Relaxed structures from a DFT study of the etch step (*N)2(*NH)HfF + H2O(g) → (*N)2HfF(OH)···*NH2 (H2O adding across the Hf-N back bond (to *NH); Hf in place of the reacting Si atom; the site also has a dative bond to *NH) on β-Si3N4(0001) with 6.0 NH2 and 6.0 NH per nm²

They can include metastable forms, forms that only their symmetry keeps from distorting, and reference structures, such as a clean host or a free molecule. Many lattices were held, and may come from another functional. Learned potentials proposed many of the starting structures, and made any amorphous part.

A slab (1 F, 45 H, 1 Hf, 68 N, 1 O and 44 Si atoms), relaxed in r2SCAN+rVV10 with the first 60 atoms held:
160
Lattice="13.1581 0 0 -6.5791 11.3953 0 0 0 25" pbc="T T F"
H 10.907 0.976 6
H 6.859 1.361 6
H 1.971 1.461 6
H 4.328 4.775 6
H 0.28 5.159 6
H 8.55 5.26 6
H -2.251 8.573 6
H 6.859 8.958 6
H 1.971 9.058 6
H 4.546 1.866 6.36
H -0.657 2.727 6.36
H 9.268 3.005 6.359
H -2.033 5.664 6.36
H 5.922 6.525 6.36
H 2.69 6.803 6.359
H 4.546 9.463 6.36
H -0.657 10.323 6.36
H -3.89 10.602 6.359
N 8.772 0 7.197
Si 10.487 0.212 7.197
Si 7.731 1.378 7.197
Si 1.52 2.207 7.197
N -0.203 2.392 7.197
N 4.609 2.426 7.197
N 8.752 2.779 7.197
N 2.193 3.798 7.197
Si 3.908 4.011 7.197
Si 1.152 5.177 7.197
Si 8.099 6.006 7.197
N -1.97 6.225 7.197
N 6.376 6.19 7.197
N 2.173 6.577 7.197
N -4.386 7.597 7.197
Si -2.672 7.809 7.197
Si 7.731 8.975 7.197
Si 1.52 9.804 7.197
N -0.203 9.989 7.197
N 4.609 10.023 7.197
N -4.406 10.375 7.197
N 4.386 0 8.649
N 10.985 1.02 8.649
N 1.97 1.372 8.649
N 6.782 1.406 8.649
Si 5.059 1.591 8.649
Si -1.152 2.42 8.649
Si 9.251 3.586 8.649
N -2.193 3.798 8.649
N 4.406 4.818 8.649
N 0.203 5.205 8.649
N 8.549 5.171 8.649
Si -1.52 5.39 8.649
Si 5.427 6.218 8.649
Si 2.672 7.384 8.649
N 4.386 7.597 8.649
N -2.173 8.617 8.649
N 1.97 8.969 8.649
N 6.782 9.003 8.649
Si 5.059 9.188 8.649
Si -1.152 10.017 8.649
Si -3.908 11.183 8.649
N 8.775 0.012 10.139
Si 10.498 0.206 10.112
Si 7.732 1.399 10.106
Si 1.513 2.19 10.128
N -0.221 2.409 10.103
N 4.615 2.416 10.092
N 8.752 2.803 10.1
N 2.193 3.791 10.148
Si 3.909 4.001 10.108
Si 1.16 5.179 10.113
Si 8.077 6.003 10.1
N -1.946 6.222 10.093
N 6.354 6.187 10.096
N 2.177 6.591 10.098
N 8.77 7.582 10.129
Si -2.669 7.798 10.098
Si 7.74 8.969 10.096
Si 1.515 9.811 10.099
N -0.207 9.984 10.086
N 4.62 10.015 10.094
N -4.357 10.324 10.064
N 1.945 1.285 11.492
Si 5.056 1.573 11.54
Si -1.193 2.433 11.531
N -2.171 8.604 11.55
Si -1.146 9.991 11.542
Si -3.883 11.167 11.489
N 10.999 1.002 11.585
N 6.785 1.444 11.565
Si 9.233 3.628 11.553
N 10.948 3.825 11.62
N 4.401 4.8 11.572
N 0.228 5.195 11.584
N 8.519 5.196 11.565
Si -1.494 5.402 11.556
Si 5.409 6.207 11.558
Si 2.671 7.41 11.553
N 4.392 7.604 11.634
N 1.957 8.983 11.554
N 6.814 9.057 11.562
Si 5.088 9.189 11.552
N -2.17 11.371 11.61
N 4.423 2.403 12.897
N 8.752 2.743 12.938
N -2.035 6.265 12.928
N 6.425 6.267 12.93
N 2.183 6.551 12.944
N -0.156 10.005 12.933
N 4.569 10.044 12.93
Si 10.46 0.198 13.046
Si 7.721 1.379 13.02
N -0.268 2.477 13.019
Si 8.117 6.07 13.01
Si -2.675 7.845 13.02
Si 7.732 9.045 13.038
Si 1.537 9.806 13.021
N -4.4 10.451 12.982
Si 3.881 4.037 13.051
Si 1.176 5.173 13.06
N 8.751 0.01 13.167
N -4.385 7.666 13.174
N 2.201 3.834 13.337
H -0.347 3.416 13.439
Hf 1.844 1.785 13.521
H 9.484 2.769 13.644
H -2.445 5.633 13.616
H 2.937 6.528 13.63
H 6.072 6.943 13.608
H 4.226 9.408 13.648
H -3.619 10.337 13.635
H -0.537 10.648 13.625
H -0.844 1.954 13.686
H 4.546 1.876 13.758
N 6.736 1.357 14.437
N 4.475 4.859 14.439
N 0.107 5.127 14.413
N 8.675 5.234 14.42
N -2.23 8.739 14.424
N 2.098 8.996 14.434
N 6.738 8.962 14.446
N 10.935 0.963 14.511
H 5.453 5.102 14.508
H -0.578 5.857 14.541
H 8.328 4.294 14.56
H 1.783 8.054 14.613
H -1.252 8.919 14.6
H 6.165 9.777 14.629
H 6.229 2.184 14.722
H 11.86 0.819 14.929
F 3.172 1.227 14.915
O 0.581 1.047 14.969
H 7.121 0.886 15.243
H 10.225 1.126 15.208
H 4.076 4.564 15.319
H 0.511 4.807 15.282
H 8.619 5.772 15.276
H -2.726 8.495 15.27
H 7.264 8.721 15.278
H 2.136 9.553 15.277
H 1.122 0.606 15.633
